Relaxed crystal structures

CaGaB3O7 (Cmme), relaxed in r2SCAN:
{"group": "Cmme", "cell": {"a": 7.968, "b": 11.806, "c": 4.464}, "sites": [["Ca", "4e", 0.25, 0.25, 0], ["Ga", "4c", 0, 0, 0], ["B", "4b", 0.25, 0, 0.5], ["B", "8m", 0, 0.1379, 0.4599], ["O", "4g", 0, 0.25, 0.3296], ["O", "8m", 0, 0.1356, 0.7735], ["O", "16o", 0.1478, 0.0748, 0.3085]]}

CaAlB3O7 (Pc), relaxed in r2SCAN:
{"group": "Pn", "cell": {"a": 11.053, "b": 4.483, "c": 4.382, "beta": 90.55}, "sites": [["Ca", "2a", 0, 0.2779, 0.89], ["Al", "2a", 0.248, 0.6727, 0.8629], ["B", "2a", 0.749, 0.704, 0.8465], ["B", "2a", 0.3845, 0.1733, 0.8645], ["B", "2a", 0.6114, 0.1896, 0.8802], ["O", "2a", -0.0029, 0.7048, 0.2558], ["O", "2a", 0.3823, 0.857, 0.8142], ["O", "2a", 0.6441, 0.8867, 0.7751], ["O", "2a", 0.3615, 0.2422, 0.1889], ["O", "2a", 0.6133, 0.2114, 0.205], ["O", "2a", 0.2131, 0.6106, 0.2508], ["O", "2a", 0.777, 0.6807, 0.1852]]}

CaYB3O7 (Cmm2), relaxed in r2SCAN:
{"group": "Cmm2", "cell": {"a": 9.754, "b": 9.701, "c": 4.711}, "sites": [["Ca", "4e", 0, 0.1621, 0.51], ["Y", "4d", 0.3334, 0, 0.4881], ["B", "4c", 0.25, 0.25, 0.0006], ["B", "4e", 0, 0.3588, 0.9629], ["B", "4d", 0.1378, 0, 0.0335], ["O", "2a", 0, 0, 0.1514], ["O", "2b", 0, 0.5, 0.8316], ["O", "4e", 0, 0.3625, 0.262], ["O", "4d", 0.1453, 0, 0.7377], ["O", "8f", 0.1288, 0.2949, 0.8264], ["O", "8f", 0.2073, 0.128, 0.1764]]}

CaScB3O7 (Cmm2), relaxed in r2SCAN:
{"group": "Cmm2", "cell": {"a": 9.497, "b": 9.676, "c": 4.582}, "sites": [["Ca", "4e", 0, 0.1613, 0.51], ["Sc", "4d", 0.3375, 0, 0.4804], ["B", "4c", 0.25, 0.25, 0.01], ["B", "4e", 0, 0.3598, 0.9628], ["B", "4d", 0.1445, 0, 0.0367], ["O", "2a", 0, 0, 0.1393], ["O", "2b", 0, 0.5, 0.8155], ["O", "4e", 0, 0.3695, 0.2731], ["O", "4d", 0.1595, 0, 0.733], ["O", "8f", 0.1281, 0.2925, 0.8325], ["O", "8f", 0.212, 0.1258, 0.1934]]}

CaInB3O7 (Cmm2), relaxed in r2SCAN:
{"group": "Cmm2", "cell": {"a": 9.583, "b": 9.712, "c": 4.64}, "sites": [["Ca", "4e", 0, 0.1614, 0.51], ["In", "4d", 0.3372, 0, 0.4846], ["B", "4c", 0.25, 0.25, 0.0106], ["B", "4e", 0, 0.3579, 0.9655], ["B", "4d", 0.1427, 0, 0.0348], ["O", "2a", 0, 0, 0.1389], ["O", "2b", 0, 0.5, 0.8226], ["O", "4e", 0, 0.3669, 0.2727], ["O", "4d", 0.1542, 0, 0.7328], ["O", "8f", 0.1273, 0.2913, 0.8372], ["O", "8f", 0.2093, 0.1262, 0.1882]]}

CaScB3O7 (P21), relaxed in r2SCAN:
{"group": "P2_1", "cell": {"a": 6.794, "b": 6.776, "c": 4.565, "beta": 90.02}, "sites": [["Ca", "2a", 0.0875, 0.163, 0.5051], ["Sc", "2a", 0.4109, 0.8318, 0.5155], ["B", "2a", 0.7527, -0.0054, -0.0026], ["B", "2a", 0.8795, 0.353, 0.9655], ["B", "2a", 0.5984, 0.6343, 0.9593], ["O", "2a", 0.2658, 0.989, 0.1682], ["O", "2a", 0.8668, 0.3535, 0.2722], ["O", "2a", 0.5898, 0.6372, 0.2692], ["O", "2a", 0.8189, 0.1594, 0.8136], ["O", "2a", 0.6562, 0.8306, 0.8204], ["O", "2a", 0.9218, 0.9128, 0.1581], ["O", "2a", 0.5933, 0.0731, 0.1974]]}

CaLuB3O7 (Cmm2), relaxed in r2SCAN:
{"group": "Cmm2", "cell": {"a": 9.676, "b": 9.689, "c": 4.666}, "sites": [["Ca", "4e", 0, 0.1619, 0.51], ["Lu", "4d", 0.3349, 0, 0.4858], ["B", "4c", 0.25, 0.25, 0.0033], ["B", "4e", 0, 0.3592, 0.9626], ["B", "4d", 0.1396, 0, 0.0345], ["O", "2a", 0, 0, 0.1486], ["O", "2b", 0, 0.5, 0.8263], ["O", "4e", 0, 0.3646, 0.2653], ["O", "4d", 0.1491, 0, 0.7363], ["O", "8f", 0.1288, 0.2946, 0.8273], ["O", "8f", 0.2087, 0.1275, 0.182]]}

CaAlB3O7 (P3m1), relaxed in r2SCAN:
{"group": "P3m1", "cell": {"a": 5.145, "c": 4.395}, "sites": [["Ca", "1c", "2/3", "1/3", 0.5], ["Al", "1b", "1/3", "2/3", 0.3894], ["B", "3d", 0.1673, 0.8327, 0.9224], ["O", "1a", 0, 0, 0.0377], ["O", "3d", 0.4862, 0.5138, 0.0683], ["O", "3d", 0.1683, 0.8317, 0.6111]]}

CaBe3TeO7 (P63mc), relaxed in r2SCAN:
{"group": "P6_3mc", "cell": {"a": 5.451, "c": 8.885}, "sites": [["Ca", "2b", "1/3", "2/3", 0.61], ["Te", "2b", "1/3", "2/3", 0.0039], ["Be", "6c", 0.1577, 0.8423, 0.3041], ["O", "2a", 0, 0, 0.3479], ["O", "6c", 0.4988, 0.5012, 0.3701], ["O", "6c", 0.1699, 0.8301, 0.1226]]}
